Relaxed structures from a DFT study of RuCpEt(CO)2 adsorbed on Mo(110), with half a layer of O in threefold hollows (2×1)

They can include metastable forms and reference structures, such as a clean host or a free molecule. Learned potentials proposed many of the starting structures, and made any amorphous part.

A slab (C9H10Mo64O10Ru), relaxed in r2SCAN+rVV10 with the first 32 atoms held:
94
Lattice="10.8912 0 0 -3.6304 10.2683 0 0 0 29" pbc="T T F"
Mo 0.908 1.284 5
Mo 3.63 1.284 5
Mo 6.353 1.284 5
Mo 9.076 1.284 5
Mo 0 3.851 5
Mo 2.723 3.851 5
Mo 5.446 3.851 5
Mo 8.168 3.851 5
Mo -0.908 6.418 5
Mo 1.815 6.418 5
Mo 4.538 6.418 5
Mo 7.261 6.418 5
Mo -1.815 8.985 5
Mo 0.908 8.985 5
Mo 3.63 8.985 5
Mo 6.353 8.985 5
Mo 0 0 7.223
Mo 2.723 0 7.223
Mo 5.446 0 7.223
Mo 8.168 0 7.223
Mo -0.908 2.567 7.223
Mo 1.815 2.567 7.223
Mo 4.538 2.567 7.223
Mo 7.261 2.567 7.223
Mo -1.815 5.134 7.223
Mo 0.908 5.134 7.223
Mo 3.63 5.134 7.223
Mo 6.353 5.134 7.223
Mo -2.723 7.701 7.223
Mo 0 7.701 7.223
Mo 2.723 7.701 7.223
Mo 5.446 7.701 7.223
Mo 3.612 1.294 9.399
Mo 9.066 1.303 9.449
Mo 2.693 3.853 9.393
Mo 1.802 6.445 9.405
Mo 0.895 9.011 9.414
Mo 6.336 8.986 9.437
Mo 0.875 1.301 9.49
Mo 6.359 1.291 9.475
Mo -0.025 3.886 9.492
Mo 5.439 3.853 9.456
Mo 8.175 3.871 9.489
Mo 4.534 6.414 9.476
Mo 7.264 6.416 9.47
Mo -0.919 6.451 9.498
Mo -1.809 9.013 9.459
Mo 3.639 8.986 9.486
Mo 5.331 0.055 11.612
Mo 10.8 0.091 11.628
Mo 4.379 2.618 11.568
Mo 0.914 5.107 11.645
Mo 3.495 5.212 11.58
Mo 2.634 7.784 11.618
Mo 8.077 7.804 11.633
Mo 1.832 2.526 11.666
Mo 7.22 2.5 11.664
Mo 9.883 2.603 11.747
Mo 6.3 5.054 11.724
Mo 0.015 7.667 11.659
Mo 5.476 7.684 11.741
Mo -0.891 10.224 11.674
Mo 4.549 10.215 11.693
Mo 8.869 5.186 11.95
O 1.31 0.894 12.813
O 6.742 0.88 12.807
O 5.739 3.375 12.779
O 0.569 3.52 12.828
O 4.831 5.997 12.809
O -1.335 8.633 12.826
O 4.02 8.611 12.836
O -0.324 6.101 12.852
C 7.585 6.387 13.434
O 6.99 7.526 13.502
C 8.905 3.726 13.673
O 9.276 2.563 13.863
Ru 7.843 4.969 14.651
H -1.114 6.838 14.685
H 6.338 2.401 14.94
H 4.891 4.672 14.857
H 0.19 4.767 15.122
C 6.521 3.291 15.522
C 5.75 4.492 15.482
C -1.421 6.161 15.472
C -0.261 5.321 15.947
H -1.873 6.754 16.267
C 7.587 3.481 16.437
C 6.353 5.432 16.354
H 0.516 5.969 16.373
H 6.022 6.444 16.529
H 8.362 2.767 16.666
H -0.539 4.598 16.719
C 7.494 4.804 16.933
H 8.176 5.258 17.633

A slab (C9H10Mo64O10Ru), relaxed in r2SCAN+rVV10 with the first 32 atoms held:
94
Lattice="10.8912 0 0 -3.6304 10.2683 0 0 0 29" pbc="T T F"
Mo 0.908 1.284 5
Mo 3.63 1.284 5
Mo 6.353 1.284 5
Mo 9.076 1.284 5
Mo 0 3.851 5
Mo 2.723 3.851 5
Mo 5.446 3.851 5
Mo 8.168 3.851 5
Mo -0.908 6.418 5
Mo 1.815 6.418 5
Mo 4.538 6.418 5
Mo 7.261 6.418 5
Mo -1.815 8.985 5
Mo 0.908 8.985 5
Mo 3.63 8.985 5
Mo 6.353 8.985 5
Mo 0 0 7.223
Mo 2.723 0 7.223
Mo 5.446 0 7.223
Mo 8.168 0 7.223
Mo -0.908 2.567 7.223
Mo 1.815 2.567 7.223
Mo 4.538 2.567 7.223
Mo 7.261 2.567 7.223
Mo -1.815 5.134 7.223
Mo 0.908 5.134 7.223
Mo 3.63 5.134 7.223
Mo 6.353 5.134 7.223
Mo -2.723 7.701 7.223
Mo 0 7.701 7.223
Mo 2.723 7.701 7.223
Mo 5.446 7.701 7.223
Mo 3.613 1.285 9.437
Mo 9.064 1.31 9.414
Mo 2.712 3.87 9.449
Mo 8.15 3.861 9.399
Mo 7.23 6.419 9.392
Mo 6.34 9.012 9.405
Mo 0.916 1.284 9.486
Mo 6.359 1.312 9.459
Mo 0.006 3.858 9.475
Mo 5.413 3.868 9.49
Mo -0.914 6.42 9.456
Mo 1.822 6.438 9.49
Mo 4.513 6.453 9.492
Mo -1.82 8.981 9.475
Mo 0.911 8.983 9.47
Mo 3.619 9.018 9.498
Mo 5.354 0.103 11.632
Mo 10.802 0.084 11.617
Mo 9.869 2.622 11.612
Mo 4.447 2.659 11.628
Mo 8.916 5.186 11.568
Mo 5.452 7.674 11.645
Mo 8.033 7.778 11.581
Mo 1.826 2.514 11.693
Mo 7.277 2.523 11.674
Mo 0.867 5.067 11.664
Mo 6.37 5.093 11.666
Mo 3.53 5.169 11.747
Mo -0.053 7.622 11.723
Mo 4.553 10.235 11.659
Mo -0.878 10.252 11.74
Mo 2.515 7.754 11.95
O 1.298 0.91 12.836
O 6.834 0.932 12.826
O 0.389 3.447 12.807
O 5.848 3.461 12.813
O -0.613 5.943 12.78
O 5.106 6.087 12.828
O -1.522 8.564 12.808
O 4.214 8.668 12.852
C 1.231 8.954 13.432
O 0.637 10.093 13.501
C 2.552 6.295 13.673
O 2.921 5.131 13.863
Ru 1.489 7.538 14.651
H 3.415 9.417 14.681
H -0.017 4.97 14.942
H -1.462 7.242 14.858
H 4.73 7.351 15.118
C 0.167 5.86 15.524
C -0.603 7.062 15.484
C 3.113 8.738 15.468
C 4.279 7.905 15.942
H 2.66 9.328 16.266
C 1.234 6.049 16.439
C 0.001 8.001 16.355
H 5.054 8.559 16.363
H -0.329 9.014 16.53
H 2.008 5.333 16.668
H 4.006 7.184 16.717
C 1.142 7.372 16.935
H 1.825 7.826 17.634

A slab (C9H10Mo64O10Ru), relaxed in r2SCAN+rVV10 with the first 32 atoms held:
94
Lattice="10.8912 0 0 -3.6304 10.2683 0 0 0 29" pbc="T T F"
Mo 0.908 1.284 5
Mo 3.63 1.284 5
Mo 6.353 1.284 5
Mo 9.076 1.284 5
Mo 0 3.851 5
Mo 2.723 3.851 5
Mo 5.446 3.851 5
Mo 8.168 3.851 5
Mo -0.908 6.418 5
Mo 1.815 6.418 5
Mo 4.538 6.418 5
Mo 7.261 6.418 5
Mo -1.815 8.985 5
Mo 0.908 8.985 5
Mo 3.63 8.985 5
Mo 6.353 8.985 5
Mo 0 0 7.223
Mo 2.723 0 7.223
Mo 5.446 0 7.223
Mo 8.168 0 7.223
Mo -0.908 2.567 7.223
Mo 1.815 2.567 7.223
Mo 4.538 2.567 7.223
Mo 7.261 2.567 7.223
Mo -1.815 5.134 7.223
Mo 0.908 5.134 7.223
Mo 3.63 5.134 7.223
Mo 6.353 5.134 7.223
Mo -2.723 7.701 7.223
Mo 0 7.701 7.223
Mo 2.723 7.701 7.223
Mo 5.446 7.701 7.223
Mo 3.612 1.302 9.427
Mo 9.057 1.297 9.43
Mo 2.701 3.866 9.428
Mo 8.151 3.864 9.43
Mo 1.794 6.434 9.428
Mo 7.247 6.432 9.435
Mo 0.889 9.001 9.427
Mo 6.339 8.997 9.434
Mo 0.9 1.293 9.484
Mo 6.35 1.291 9.486
Mo -0.008 3.86 9.486
Mo 5.442 3.858 9.482
Mo -0.919 6.427 9.492
Mo 4.533 6.426 9.479
Mo -1.822 8.993 9.488
Mo 3.628 8.992 9.485
Mo 5.34 0.08 11.628
Mo 10.783 0.081 11.627
Mo 9.874 2.641 11.632
Mo 4.425 2.65 11.628
Mo 3.508 5.211 11.617
Mo 8.962 5.203 11.646
Mo 2.606 7.787 11.628
Mo 1.833 2.542 11.697
Mo 7.278 2.532 11.697
Mo 0.92 5.106 11.7
Mo 6.363 5.095 11.683
Mo 0.021 7.675 11.693
Mo 5.457 7.673 11.688
Mo 8.051 7.767 11.665
Mo -0.886 10.246 11.688
Mo 4.556 10.235 11.702
O 1.31 0.918 12.808
O 6.75 0.909 12.817
O 0.392 3.481 12.813
O 5.845 3.477 12.818
O 4.929 6.036 12.795
O -0.51 6.063 12.816
O -1.386 8.64 12.809
O 4.033 8.604 12.824
H 6.878 7.34 13.861
H 7.228 9.796 14.57
O 8.581 4.183 14.682
H -2.486 7.651 14.698
H 4.611 4.506 14.804
C 7.325 7.644 14.837
H 4.261 7.155 14.984
C 6.835 9.021 15.243
H 5.745 9.096 15.233
C 7.895 4.92 15.251
C 4.746 5.103 15.692
C 4.558 6.503 15.793
Ru 6.771 6.056 16.178
H 7.181 9.283 16.246
C 5.168 4.618 16.971
C 4.88 6.902 17.12
H 5.39 3.591 17.217
C 8.185 6.638 17.222
H 4.823 7.903 17.517
C 5.254 5.726 17.846
O -1.841 7.005 17.885
H 5.553 5.693 18.882

A slab (C9H10Mo64O10Ru), relaxed in rev-vdW-DF2 with the first 32 atoms held:
94
Lattice="10.9054 0 0 -3.6351 10.2817 0 0 0 29.0377" pbc="T T F"
Mo 0.909 1.286 5.007
Mo 3.635 1.286 5.007
Mo 6.361 1.286 5.007
Mo 9.088 1.286 5.007
Mo 0 3.856 5.007
Mo 2.727 3.856 5.007
Mo 5.453 3.856 5.007
Mo 8.179 3.856 5.007
Mo -0.909 6.426 5.007
Mo 1.817 6.426 5.007
Mo 4.544 6.426 5.007
Mo 7.27 6.426 5.007
Mo -1.817 8.997 5.007
Mo 0.909 8.997 5.007
Mo 3.635 8.997 5.007
Mo 6.361 8.997 5.007
Mo 0 0 7.232
Mo 2.727 0 7.232
Mo 5.453 0 7.232
Mo 8.179 0 7.232
Mo -0.909 2.57 7.232
Mo 1.817 2.57 7.232
Mo 4.544 2.57 7.232
Mo 7.27 2.57 7.232
Mo -1.817 5.141 7.232
Mo 0.909 5.141 7.232
Mo 3.635 5.141 7.232
Mo 6.361 5.141 7.232
Mo -2.727 7.711 7.232
Mo 0 7.711 7.232
Mo 2.727 7.711 7.232
Mo 5.453 7.711 7.232
Mo 3.613 1.295 9.407
Mo 2.694 3.858 9.402
Mo 1.801 6.455 9.414
Mo 0.895 9.023 9.424
Mo 0.874 1.303 9.501
Mo 6.367 1.292 9.485
Mo 9.075 1.306 9.461
Mo -0.028 3.889 9.5
Mo 5.444 3.857 9.464
Mo 8.184 3.879 9.504
Mo 4.54 6.422 9.49
Mo 7.272 6.424 9.486
Mo -0.925 6.458 9.513
Mo -1.814 9.026 9.468
Mo 3.643 8.997 9.499
Mo 6.343 8.997 9.452
Mo 5.336 0.065 11.626
Mo 10.811 0.099 11.641
Mo 4.38 2.627 11.58
Mo 3.495 5.227 11.592
Mo 2.634 7.802 11.632
Mo 8.092 7.82 11.649
Mo 1.828 2.536 11.673
Mo 7.216 2.509 11.671
Mo 0.905 5.122 11.65
Mo 6.303 5.069 11.744
Mo 0.009 7.685 11.668
Mo -0.9 10.246 11.682
Mo 4.549 10.237 11.709
Mo 9.892 2.616 11.767
Mo 5.476 7.7 11.762
Mo 8.886 5.19 11.976
O 1.32 0.9 12.836
O 6.754 0.886 12.835
O 5.742 3.382 12.803
O 0.579 3.536 12.85
O 4.828 6.007 12.835
O -0.324 6.116 12.875
O 4.023 8.626 12.863
O -1.33 8.651 12.851
C 7.575 6.387 13.425
O 6.981 7.542 13.507
C 8.921 3.716 13.698
O 9.323 2.56 13.908
Ru 7.835 4.968 14.666
H -1.133 6.844 14.69
H 4.872 4.688 14.884
H 6.32 2.397 14.977
H 0.188 4.774 15.167
C 5.741 4.507 15.51
C -1.439 6.174 15.495
C 6.511 3.299 15.554
C -0.27 5.346 15.986
H -1.898 6.784 16.285
C 6.353 5.455 16.375
H 0.509 6.015 16.398
C 7.586 3.492 16.467
H 6.023 6.476 16.545
H 8.364 2.771 16.7
H -0.542 4.635 16.781
C 7.499 4.824 16.956
H 8.187 5.281 17.66

A slab (C9H10Mo64O10Ru), relaxed in vdW-DF2 with the first 32 atoms held:
94
Lattice="11.1831 0 0 -3.7277 10.5435 0 0 0 29.7772" pbc="T T F"
Mo 0.932 1.318 5.134
Mo 3.727 1.318 5.134
Mo 6.523 1.318 5.134
Mo 9.319 1.318 5.134
Mo 0 3.954 5.134
Mo 2.796 3.954 5.134
Mo 5.592 3.954 5.134
Mo 8.387 3.954 5.134
Mo -0.932 6.59 5.134
Mo 1.864 6.59 5.134
Mo 4.66 6.59 5.134
Mo 7.456 6.59 5.134
Mo -1.864 9.226 5.134
Mo 0.932 9.226 5.134
Mo 3.727 9.226 5.134
Mo 6.523 9.226 5.134
Mo 0 0 7.417
Mo 2.796 0 7.417
Mo 5.592 0 7.417
Mo 8.387 0 7.417
Mo -0.932 2.636 7.417
Mo 1.864 2.636 7.417
Mo 4.66 2.636 7.417
Mo 7.456 2.636 7.417
Mo -1.864 5.272 7.417
Mo 0.932 5.272 7.417
Mo 3.727 5.272 7.417
Mo 6.523 5.272 7.417
Mo -2.796 7.907 7.417
Mo 0 7.907 7.417
Mo 2.796 7.907 7.417
Mo 5.592 7.907 7.417
Mo 0.903 1.337 9.745
Mo 3.707 1.339 9.651
Mo 6.53 1.327 9.729
Mo 9.307 1.334 9.695
Mo -0.027 3.99 9.746
Mo 2.769 3.966 9.653
Mo 5.593 3.962 9.72
Mo 8.41 3.973 9.74
Mo 1.847 6.622 9.655
Mo 4.656 6.594 9.724
Mo 7.477 6.587 9.725
Mo -1.865 9.248 9.726
Mo 3.733 9.233 9.734
Mo 6.512 9.233 9.684
Mo 0.913 9.259 9.66
Mo -0.944 6.625 9.762
Mo 5.449 0.067 11.919
Mo 11.057 0.084 11.945
Mo 4.485 2.699 11.901
Mo 3.561 5.351 11.903
Mo 2.655 7.997 11.918
Mo 1.893 2.592 11.977
Mo 7.419 2.563 11.967
Mo 10.123 2.635 12.047
Mo 0.942 5.242 11.958
Mo 6.474 5.196 11.985
Mo 0.023 7.87 11.97
Mo 5.585 7.87 11.989
Mo 8.232 7.983 12
Mo -0.906 10.502 11.979
Mo 4.673 10.484 12.002
Mo 9.055 5.307 12.378
O 1.334 0.911 13.125
O 6.909 0.897 13.123
O 5.92 3.494 13.104
O 0.566 3.604 13.133
O 5.018 6.177 13.11
O 4.117 8.819 13.13
O -1.357 8.883 13.13
O -0.326 6.275 13.183
C 8.046 6.56 14.136
O 7.535 7.693 14.146
O 9.518 2.597 14.232
C 9.176 3.787 14.202
Ru 8.261 5.053 15.301
H 5.165 5.11 15.436
H -0.638 6.535 15.354
H 6.287 2.66 15.486
H 0.326 4.273 15.809
C 6.575 3.499 16.099
C 5.976 4.798 16.073
C -1.057 5.926 16.147
C -0.05 4.883 16.634
C 7.643 3.517 17.046
C 6.679 5.627 17
H -1.4 6.577 16.952
H 0.811 5.385 17.094
H 6.472 6.664 17.211
H 8.291 2.69 17.289
H -0.468 4.206 17.385
C 7.714 4.834 17.595
H 8.415 5.169 18.341
